Relaxed structures: Cmcm CaTi2O4(001) on Pbcn FeAl3Si2(100)

4 cells of CaTi2O4(001) on 1 of FeAl3Si2(100), with [100] along [010]; the film is strained by −2.1% and −3.3% in the plane and +2.5% along its normal. The learned potential PET-MAD placed the film on the substrate, for up to three pairs of terminations. DFT then relaxed up to 6 Å on each side of the interface, with the rest of the substrate held and the rest of the film rigid, and the same atoms of each slab alone.

The interface (24 Al, 12 Ca, 8 Fe, 48 O, 16 Si and 24 Ti atoms), relaxed in r2SCAN+rVV10:
132
Lattice="6.0138 0 0 0 9.3819 0 0 0 40.32" pbc="T T F"
Si 1.169 1.812 7.114
Si 4.839 6.5 7.111
Al 5.195 3.368 7.265
Al 0.816 8.049 7.255
Al 3.036 0.02 7.838
Al 2.97 4.712 7.828
Fe 3.129 2.362 8.197
Fe 2.879 7.052 8.198
Al 5.26 1.224 8.81
Al 0.748 5.914 8.811
Si 1.107 3.21 9.125
Si 4.901 7.902 9.121
Si 4.087 3.174 10.099
Si 1.924 7.865 10.105
Al 2.272 1.194 10.219
Al 3.739 5.886 10.212
Al 6.003 4.674 11.043
Al 0.003 9.365 11.043
Fe 0.109 2.319 11.097
Fe 5.903 7.011 11.095
Al 2.229 3.385 11.894
Al 3.783 8.074 11.893
Si 4.06 1.462 12.071
Si 1.951 6.154 12.067
Si 1.063 1.449 13.112
Si 4.951 6.14 13.111
Al 5.255 3.389 13.261
Al 0.759 8.081 13.26
Al 3.052 -0.001 14.079
Fe 3.145 2.337 14.093
Al 2.962 4.691 14.079
Fe 2.869 7.027 14.092
Al 5.353 1.124 15.036
Si 1.091 3.194 15.04
Al 0.661 5.815 15.034
Si 4.924 7.885 15.04
Si 4.301 3.269 15.987
Si 1.715 7.959 15.986
Al 2.322 1.319 16.3
Al 3.696 6.01 16.299
Fe 0.312 2.39 17.066
Fe 5.705 7.08 17.065
Al 2.232 3.828 17.6
Al 3.786 8.518 17.6
Al 0.407 0.029 17.728
Al 5.611 4.72 17.729
Si 4.309 1.734 17.829
Si 1.709 6.425 17.829
O 2.233 3.957 19.45
O 5.224 4.184 19.466
O 3.789 8.647 19.45
O 0.797 8.875 19.465
Ti 0.61 2.686 19.603
Ti 5.412 7.377 19.602
Ti 3.725 2.706 20.065
Ti 2.296 7.396 20.065
O 2.182 1.621 20.681
O 3.84 6.312 20.68
O 5.303 1.659 20.787
O 0.719 6.35 20.787
Ti 3.785 0.37 21.203
Ti 2.237 5.061 21.204
Ti 0.721 0.384 21.252
Ti 5.301 5.075 21.253
O 0.729 3.758 21.618
O 5.293 8.449 21.617
O 3.787 3.808 21.718
O 2.235 8.499 21.718
O 3.762 0.942 23.135
Ca 2.246 2.702 23.058
Ca 5.271 2.682 23.093
O 2.26 5.633 23.135
Ca 0.752 7.373 23.093
Ca 3.777 7.394 23.058
O 0.754 0.949 23.17
O 5.268 5.64 23.17
O 0.757 3.696 24.582
O 3.763 3.696 24.582
O 2.26 8.387 24.582
O 5.267 8.387 24.582
Ti 0.757 0.376 24.994
Ti 3.763 0.376 24.994
Ti 2.26 5.067 24.994
Ti 5.267 5.067 24.994
O 2.26 1.535 25.671
O 5.267 1.535 25.671
O 0.756 6.226 25.671
O 3.763 6.226 25.671
Ti 0.756 2.694 26.345
Ti 3.763 2.694 26.345
Ti 2.26 7.385 26.345
Ti 5.266 7.385 26.345
O 2.26 4.065 26.757
O 5.267 4.065 26.757
O 0.756 8.756 26.757
O 3.763 8.756 26.757
Ca 2.26 0.381 28.239
Ca 5.267 0.381 28.239
O 0.756 2.14 28.239
O 3.763 2.14 28.239
Ca 0.757 5.072 28.239
Ca 3.764 5.072 28.239
O 2.26 6.831 28.239
O 5.266 6.831 28.239
O 2.261 4.06 29.709
O 5.268 4.06 29.709
O 0.758 8.751 29.709
O 3.764 8.751 29.709
Ti 0.759 2.694 30.099
Ti 3.765 2.694 30.099
Ti 2.262 7.385 30.099
Ti 5.269 7.385 30.099
O 2.263 1.524 30.765
O 5.27 1.524 30.765
O 0.759 6.215 30.765
O 3.766 6.215 30.765
Ti 0.761 0.371 31.489
Ti 3.768 0.371 31.489
Ti 2.265 5.062 31.489
Ti 5.271 5.062 31.489
O 0.759 3.67 31.914
O 3.766 3.67 31.914
O 2.262 8.361 31.914
O 5.269 8.361 31.914
O 0.759 1.003 33.233
O 3.766 1.003 33.233
O 2.262 5.694 33.233
O 5.269 5.694 33.233
Ca 2.264 2.585 33.263
Ca 5.271 2.585 33.263
Ca 0.761 7.276 33.263
Ca 3.768 7.276 33.263

The strained slab of Cmcm CaTi2O4(001) alone (12 Ca, 48 O and 24 Ti atoms), relaxed in r2SCAN+rVV10:
84
Lattice="6.0138 0 0 0 9.3819 0 0 0 26.88" pbc="T T F"
O 2.261 3.994 6.523
O 5.268 3.994 6.523
O 0.758 8.684 6.523
O 3.765 8.685 6.523
Ti 0.758 2.862 7.093
Ti 3.765 2.861 7.093
Ti 2.261 7.552 7.093
Ti 5.268 7.553 7.093
O 2.261 1.605 7.661
O 5.268 1.605 7.662
O 0.758 6.296 7.661
O 3.765 6.296 7.661
Ti 0.758 0.395 8.249
Ti 3.764 0.395 8.249
Ti 2.262 5.086 8.249
Ti 5.268 5.086 8.249
O 0.758 3.718 8.775
O 3.765 3.718 8.775
O 2.261 8.409 8.775
O 5.268 8.409 8.775
O 0.758 0.929 10.179
O 3.765 0.929 10.179
Ca 2.261 2.658 10.2
Ca 5.268 2.658 10.199
O 2.261 5.62 10.179
O 5.268 5.62 10.179
Ca 0.758 7.349 10.199
Ca 3.765 7.349 10.2
O 0.758 3.682 11.645
O 3.765 3.682 11.645
O 2.262 8.373 11.645
O 5.268 8.373 11.645
Ti 0.758 0.362 12.057
Ti 3.765 0.362 12.057
Ti 2.261 5.053 12.057
Ti 5.268 5.053 12.057
O 2.261 1.52 12.733
O 5.268 1.52 12.733
O 0.758 6.211 12.733
O 3.765 6.211 12.733
Ti 0.758 2.68 13.407
Ti 3.765 2.68 13.407
Ti 2.261 7.371 13.407
Ti 5.268 7.371 13.407
O 2.261 4.051 13.819
O 5.268 4.051 13.819
O 0.758 8.742 13.819
O 3.765 8.742 13.819
Ca 2.262 0.367 15.301
Ca 5.269 0.367 15.301
O 0.758 2.126 15.301
O 3.765 2.126 15.301
Ca 0.758 5.058 15.301
Ca 3.765 5.058 15.301
O 2.261 6.817 15.301
O 5.268 6.817 15.301
O 2.263 4.046 16.772
O 5.269 4.046 16.772
O 0.759 8.736 16.772
O 3.766 8.736 16.772
Ti 0.76 2.679 17.161
Ti 3.767 2.679 17.161
Ti 2.264 7.37 17.161
Ti 5.27 7.37 17.161
O 2.264 1.51 17.828
O 5.271 1.51 17.828
O 0.761 6.2 17.828
O 3.768 6.2 17.828
Ti 0.763 0.357 18.552
Ti 3.77 0.357 18.552
Ti 2.266 5.048 18.552
Ti 5.273 5.048 18.552
O 0.761 3.655 18.977
O 3.767 3.655 18.977
O 2.264 8.346 18.977
O 5.271 8.346 18.977
O 0.761 0.989 20.296
O 3.767 0.989 20.296
Ca 2.266 2.57 20.326
Ca 5.273 2.57 20.326
O 2.264 5.68 20.296
O 5.271 5.68 20.296
Ca 0.762 7.261 20.326
Ca 3.769 7.261 20.326

The interface (24 Al, 12 Ca, 8 Fe, 48 O, 16 Si and 24 Ti atoms), relaxed in r2SCAN+rVV10:
132
Lattice="6.0138 0 0 0 9.3819 0 0 0 40.32" pbc="T T F"
Si 1.169 1.812 6.7
Si 4.839 6.5 6.698
Al 0.816 8.049 6.841
Al 5.195 3.368 6.851
Al 3.036 0.02 7.424
Al 2.97 4.712 7.415
Fe 3.129 2.362 7.783
Fe 2.879 7.052 7.784
Al 5.26 1.224 8.396
Al 0.748 5.914 8.397
Si 1.107 3.21 8.711
Si 4.901 7.902 8.708
Si 4.087 3.174 9.686
Si 1.924 7.865 9.692
Al 2.272 1.194 9.806
Al 3.739 5.886 9.799
Al 6.003 4.674 10.629
Al 0.003 9.365 10.63
Fe 0.109 2.319 10.683
Fe 5.903 7.011 10.682
Al 2.229 3.385 11.481
Al 3.783 8.074 11.479
Si 4.06 1.462 11.658
Si 1.951 6.154 11.654
Si 1.072 1.45 12.694
Si 4.943 6.142 12.693
Al 5.262 3.399 12.845
Al 0.754 8.09 12.844
Fe 3.128 2.312 13.666
Al 2.999 4.66 13.714
Fe 2.889 7.003 13.664
Al 3.018 9.35 13.713
Al 5.267 1.182 14.511
Al 0.751 5.874 14.51
Si 1.089 3.144 14.69
Si 4.93 7.834 14.69
Si 4.159 3.202 15.61
Si 1.865 7.89 15.611
Al 2.235 1.215 15.943
Al 3.79 5.905 15.944
Fe 0.14 2.29 16.618
Fe 5.884 6.979 16.617
Al 0.051 4.644 16.777
Al 5.977 9.334 16.773
Si 1.986 6.531 17.55
Si 4.038 1.845 17.552
Al 1.939 3.157 18.048
Al 4.084 7.854 18.043
Ca 2.323 0.645 19.731
Ca 3.724 5.334 19.712
Ca 5.356 0.847 19.819
Ca 0.692 5.531 19.827
O 2.154 3.678 19.858
O 3.891 8.37 19.856
O 5.266 3.82 20.107
O 0.777 8.513 20.106
O 0.793 1.746 21.329
O 3.765 1.729 21.303
O 2.287 6.419 21.301
O 5.255 6.436 21.327
Ti 2.265 3.109 21.715
Ti 5.278 3.139 21.739
Ti 0.771 7.83 21.736
Ti 3.786 7.798 21.711
O 0.77 4.24 22.526
O 3.766 4.23 22.526
O 2.285 8.923 22.518
O 5.279 8.929 22.526
Ti 0.773 0.77 23.11
Ti 3.779 0.763 23.093
Ti 2.272 5.455 23.093
Ti 5.277 5.462 23.11
O 2.274 2.116 23.492
O 5.278 2.091 23.525
O 0.772 6.783 23.523
O 3.776 6.809 23.491
O 0.77 0.204 24.974
O 3.777 0.204 24.974
Ca 0.77 3.136 24.974
Ca 3.777 3.136 24.974
O 2.273 4.895 24.974
O 5.28 4.895 24.974
Ca 2.274 7.827 24.974
Ca 5.281 7.827 24.974
O 2.273 2.129 26.456
O 5.28 2.129 26.456
O 0.77 6.82 26.456
O 3.777 6.82 26.456
Ti 0.77 0.758 26.868
Ti 3.777 0.758 26.868
Ti 2.273 5.449 26.868
Ti 5.28 5.449 26.868
O 0.77 4.291 27.544
O 3.777 4.291 27.544
O 2.273 8.982 27.544
O 5.28 8.982 27.544
Ti 2.273 3.131 28.218
Ti 5.28 3.131 28.218
Ti 0.77 7.822 28.218
Ti 3.777 7.822 28.218
O 0.77 1.761 28.631
O 3.777 1.761 28.631
O 2.273 6.452 28.631
O 5.28 6.452 28.631
Ca 2.274 0.726 30.067
Ca 5.281 0.726 30.067
O 2.272 3.685 30.096
O 5.279 3.685 30.096
Ca 0.771 5.417 30.067
Ca 3.778 5.417 30.067
O 0.769 8.376 30.096
O 3.776 8.376 30.096
O 0.771 1.791 31.488
O 3.777 1.791 31.488
O 2.274 6.482 31.488
O 5.281 6.482 31.488
Ti 2.276 3.165 32.029
Ti 5.282 3.165 32.029
Ti 0.772 7.856 32.029
Ti 3.779 7.856 32.029
O 0.77 4.372 32.614
O 3.777 4.372 32.614
O 2.273 9.063 32.614
O 5.28 9.063 32.614
Ti 0.769 0.932 33.139
Ti 3.776 0.932 33.139
Ti 2.272 5.622 33.139
Ti 5.279 5.622 33.139
O 2.271 2.071 33.722
O 5.278 2.071 33.722
O 0.768 6.762 33.722
O 3.775 6.762 33.722

The strained slab of Cmcm CaTi2O4(001) alone (12 Ca, 48 O and 24 Ti atoms), relaxed in r2SCAN+rVV10:
84
Lattice="6.0138 0 0 0 9.3819 0 0 0 26.88" pbc="T T F"
Ca 2.284 0.728 6.457
Ca 5.291 0.728 6.457
Ca 0.781 5.419 6.457
Ca 3.788 5.419 6.457
O 2.284 3.828 6.618
O 5.291 3.828 6.618
O 0.781 8.519 6.618
O 3.788 8.519 6.618
O 0.781 1.765 7.891
O 3.788 1.765 7.891
O 2.284 6.456 7.891
O 5.291 6.456 7.891
Ti 2.284 3.161 8.323
Ti 5.291 3.161 8.323
Ti 0.781 7.852 8.323
Ti 3.788 7.852 8.323
O 0.781 4.277 9.107
O 3.788 4.277 9.107
O 2.284 8.968 9.107
O 5.291 8.968 9.107
Ti 0.781 0.793 9.712
Ti 3.788 0.793 9.712
Ti 2.284 5.484 9.712
Ti 5.291 5.484 9.712
O 2.284 2.135 10.105
O 5.291 2.135 10.105
O 0.781 6.826 10.105
O 3.788 6.826 10.105
O 0.78 0.233 11.578
O 3.787 0.233 11.578
Ca 0.781 3.165 11.578
Ca 3.788 3.165 11.578
O 2.284 4.924 11.578
O 5.291 4.924 11.578
Ca 2.284 7.856 11.578
Ca 5.291 7.856 11.578
O 2.284 2.158 13.06
O 5.291 2.158 13.06
O 0.78 6.849 13.06
O 3.787 6.849 13.06
Ti 0.78 0.787 13.472
Ti 3.787 0.787 13.472
Ti 2.284 5.478 13.472
Ti 5.291 5.478 13.472
O 0.78 4.32 14.149
O 3.787 4.32 14.149
O 2.284 9.011 14.149
O 5.29 9.011 14.149
Ti 2.284 3.16 14.823
Ti 5.291 3.16 14.823
Ti 0.78 7.851 14.823
Ti 3.787 7.851 14.823
O 0.78 1.79 15.235
O 3.787 1.79 15.235
O 2.284 6.481 15.235
O 5.291 6.481 15.235
Ca 2.285 0.755 16.671
Ca 5.292 0.755 16.671
O 2.283 3.713 16.7
O 5.29 3.713 16.7
Ca 0.781 5.446 16.671
Ca 3.788 5.446 16.671
O 0.779 8.405 16.7
O 3.786 8.405 16.7
O 0.781 1.82 18.092
O 3.788 1.82 18.092
O 2.284 6.511 18.092
O 5.291 6.511 18.092
Ti 2.286 3.194 18.634
Ti 5.293 3.194 18.634
Ti 0.782 7.885 18.634
Ti 3.789 7.885 18.634
O 0.78 4.401 19.219
O 3.787 4.401 19.219
O 2.284 9.092 19.219
O 5.291 9.092 19.219
Ti 0.78 0.96 19.743
Ti 3.787 0.96 19.743
Ti 2.283 5.651 19.743
Ti 5.29 5.651 19.743
O 2.282 2.099 20.326
O 5.289 2.099 20.326
O 0.778 6.79 20.326
O 3.785 6.79 20.326
